Relaxed structures: P21/m ZrTe3(001) on Im-3m W(100)

5 cells of ZrTe3(001) on 12 of W(100), with [1-20] along [03-1]; the film is strained by +1.3% and +0.6% in the plane and −0.1% along its normal. The learned potential PET-MAD placed the film on the substrate, for up to three pairs of terminations. DFT then relaxed up to 6 Å on each side of the interface, with the rest of the substrate held and the rest of the film rigid, and the same atoms of each slab alone.

The interface (60 Te, 96 W and 20 Zr atoms), relaxed in r2SCAN+rVV10:
176
Lattice="3.1589 9.4765 0 -12.6354 0 0 0 0 43.2" pbc="T T F"
W -11.05 1.579 6.601
W -7.891 1.579 6.601
W -4.732 1.579 6.601
W -1.573 1.579 6.601
W -11.05 4.738 6.601
W -7.891 4.738 6.601
W -4.732 4.738 6.601
W -1.573 4.738 6.601
W -7.891 7.897 6.601
W -4.732 7.897 6.601
W -1.573 7.897 6.601
W 1.586 7.897 6.601
W -12.633 0.001 7.996
W -9.474 0.001 7.996
W -6.315 0.001 7.996
W -3.156 0.001 7.996
W -9.474 3.159 7.996
W -6.315 3.159 7.996
W -3.156 3.159 7.996
W 0.002 3.159 7.996
W -9.474 6.318 7.996
W -6.315 6.318 7.996
W -3.156 6.318 7.996
W 0.002 6.318 7.996
W -11.056 1.579 9.647
W -7.897 1.579 9.647
W -4.738 1.579 9.647
W -1.579 1.579 9.647
W -7.897 4.738 9.647
W -4.738 4.738 9.647
W -1.579 4.738 9.647
W 1.58 4.738 9.647
W -7.897 7.897 9.647
W -4.738 7.897 9.647
W -1.579 7.897 9.647
W 1.58 7.897 9.647
W -9.477 0 11.19
W -6.318 0 11.19
W -3.159 0 11.19
W 0 0 11.19
W -9.476 3.159 11.19
W -6.318 3.159 11.19
W -3.159 3.159 11.19
W 0 3.159 11.19
W -9.476 6.318 11.19
W -6.318 6.318 11.19
W -3.159 6.318 11.19
W 0 6.318 11.19
W -11.052 1.586 12.796
W -7.892 1.583 12.8
W -4.738 1.581 12.796
W -1.579 1.584 12.788
W -11.052 4.737 12.789
W -7.895 4.737 12.796
W -4.743 4.738 12.798
W -1.58 4.737 12.794
W -7.895 7.897 12.784
W -4.739 7.897 12.796
W -1.58 7.896 12.784
W 1.579 7.897 12.778
W -12.627 0.009 14.306
W -9.478 0.009 14.331
W -6.318 3.161 14.336
W -3.15 3.158 14.344
W 0.003 3.163 14.338
W -9.472 6.32 14.334
W -6.324 6.328 14.346
W -3.157 6.311 14.332
W -0.005 6.31 14.313
W -3.155 9.463 14.34
W 0.002 9.471 14.324
W -9.479 3.166 14.355
W -7.883 1.586 15.932
W -4.731 1.563 15.945
W -1.587 1.562 15.947
W -4.752 4.734 15.931
W -7.923 7.908 15.947
W -1.552 7.888 15.946
W 1.58 7.897 15.917
W -11.067 1.609 15.966
W -7.892 4.747 15.966
W -1.559 4.728 15.965
W -11.039 4.762 15.961
W -4.744 7.894 15.953
W 3.138 9.472 17.32
W -9.433 0.038 17.383
W -6.27 3.107 17.441
W -3.207 6.29 17.388
W 0.044 6.343 17.352
W -6.273 0.005 17.487
W -3.208 3.114 17.503
W -0.008 3.163 17.464
W -6.383 6.299 17.513
W -9.514 6.356 17.471
W 0.033 9.451 17.457
W -9.399 3.249 17.555
Te -7.961 1.512 19.186
Te -4.709 4.828 19.172
Te -4.565 1.382 19.26
Te -8.201 5.033 19.416
Te -6.444 8.092 19.649
Te -11.134 3.689 19.728
Te 0.016 7.52 19.749
Te -3.049 7.711 19.675
Te -1.615 2.776 19.776
Te -9.54 8.502 19.783
Zr -10.417 6.199 21.296
Zr -2.294 0.306 21.357
Zr -9.365 2.533 21.646
Zr -3.283 4.101 21.698
Zr -4.764 8.015 21.933
Te -11.975 1.352 22.528
Te -6.291 3.293 22.493
Te -0.64 5.227 22.53
Te -7.574 7.026 22.637
Te -1.903 9.027 22.62
Te 1.6 8.016 23.569
Te -8.585 0.618 23.705
Te -2.825 2.175 23.661
Te -9.805 4.404 23.656
Te -4.036 5.998 23.748
Zr -5.667 1.399 24.78
Zr 0.019 3.295 24.78
Zr -6.931 5.19 24.78
Zr -1.245 7.085 24.78
Zr -8.194 8.981 24.78
Te -0.688 0.956 26.449
Te -7.637 2.851 26.449
Te -1.951 4.746 26.449
Te -8.901 6.642 26.449
Te -3.215 8.537 26.449
Te -10.693 1.827 26.523
Te -5.007 3.723 26.523
Te 0.679 5.618 26.523
Te -6.27 7.513 26.523
Te -0.584 9.409 26.523
Te -8.49 0.486 29.843
Te -2.804 2.381 29.843
Te -9.753 4.276 29.843
Te -4.067 6.172 29.843
Te 1.619 8.067 29.843
Te -5.861 1.333 29.921
Te -0.175 3.228 29.921
Te -7.125 5.123 29.921
Te -1.439 7.019 29.921
Te -8.389 8.914 29.921
Zr -0.88 0.893 31.593
Zr -7.83 2.789 31.593
Zr -2.144 4.684 31.593
Zr -9.093 6.579 31.593
Zr -3.407 8.475 31.593
Te -10.66 1.844 32.696
Te -4.974 3.739 32.696
Te 0.712 5.635 32.696
Te -6.238 7.53 32.696
Te -0.552 9.425 32.696
Te -7.194 0.896 33.773
Te -1.508 2.791 33.773
Te -8.457 4.687 33.773
Te -2.771 6.582 33.773
Te -9.721 8.477 33.773
Zr -4.341 1.846 34.882
Zr -11.291 3.741 34.882
Zr -5.605 5.636 34.882
Zr 0.081 7.532 34.882
Zr -6.869 9.427 34.882
Te -2.408 0.382 36.601
Te -11.984 1.407 36.563
Te -9.358 2.277 36.601
Te -6.298 3.302 36.563
Te -3.672 4.172 36.601
Te -0.612 5.198 36.563
Te 2.014 6.067 36.601
Te -7.561 7.093 36.563
Te -4.935 7.963 36.601
Te -1.875 8.988 36.563

The strained slab of P21/m ZrTe3(001) alone (60 Te and 20 Zr atoms), relaxed in r2SCAN+rVV10:
80
Lattice="3.1589 9.4765 0 -12.6354 0 0 0 0 30.24" pbc="T T F"
Te -9.824 0.041 6.708
Te -7.201 0.92 6.727
Te -4.138 1.936 6.708
Te -1.516 2.814 6.726
Te -11.088 3.831 6.709
Te -8.466 4.709 6.725
Te -5.401 5.727 6.71
Te -2.779 6.605 6.725
Te 0.284 7.622 6.71
Te -9.728 8.5 6.726
Zr -2.201 0.478 8.42
Zr -9.15 2.373 8.42
Zr -3.464 4.269 8.42
Zr -10.414 6.164 8.42
Zr -4.728 8.06 8.419
Te -11.989 1.428 9.516
Te -6.303 3.324 9.515
Te -0.617 5.219 9.516
Te -7.567 7.115 9.516
Te -1.881 9.01 9.516
Te -8.52 0.477 10.616
Te -2.834 2.372 10.617
Te -9.784 4.268 10.617
Te -4.098 6.163 10.616
Te 1.588 8.058 10.616
Zr -5.672 1.428 11.711
Zr 0.014 3.323 11.711
Zr -6.936 5.218 11.711
Zr -1.25 7.114 11.711
Zr -8.199 9.009 11.711
Te -0.692 0.984 13.381
Te -7.642 2.879 13.381
Te -1.956 4.775 13.381
Te -8.905 6.67 13.381
Te -3.219 8.565 13.381
Te -10.697 1.856 13.454
Te -5.011 3.751 13.454
Te 0.675 5.646 13.454
Te -6.275 7.542 13.454
Te -0.589 9.437 13.454
Te -8.494 0.514 16.774
Te -2.808 2.409 16.774
Te -9.758 4.305 16.774
Te -4.072 6.2 16.774
Te 1.614 8.095 16.774
Te -5.866 1.361 16.853
Te -0.18 3.257 16.853
Te -7.13 5.152 16.853
Te -1.444 7.047 16.853
Te -8.393 8.943 16.853
Zr -0.885 0.922 18.525
Zr -7.834 2.817 18.525
Zr -2.148 4.712 18.525
Zr -9.098 6.608 18.525
Zr -3.412 8.503 18.525
Te -10.665 1.872 19.627
Te -4.979 3.768 19.627
Te 0.707 5.663 19.627
Te -6.242 7.558 19.627
Te -0.556 9.454 19.627
Te -7.198 0.925 20.704
Te -1.512 2.82 20.704
Te -8.462 4.715 20.704
Te -2.776 6.61 20.704
Te -9.725 8.506 20.704
Zr -4.346 1.874 21.813
Zr -11.296 3.77 21.813
Zr -5.61 5.665 21.813
Zr 0.076 7.56 21.813
Zr -6.873 9.456 21.813
Te -2.413 0.41 23.532
Te -11.988 1.435 23.494
Te -9.362 2.305 23.532
Te -6.302 3.331 23.494
Te -3.676 4.2 23.532
Te -0.616 5.226 23.494
Te 2.01 6.096 23.532
Te -7.566 7.121 23.494
Te -4.94 7.991 23.532
Te -1.88 9.017 23.494
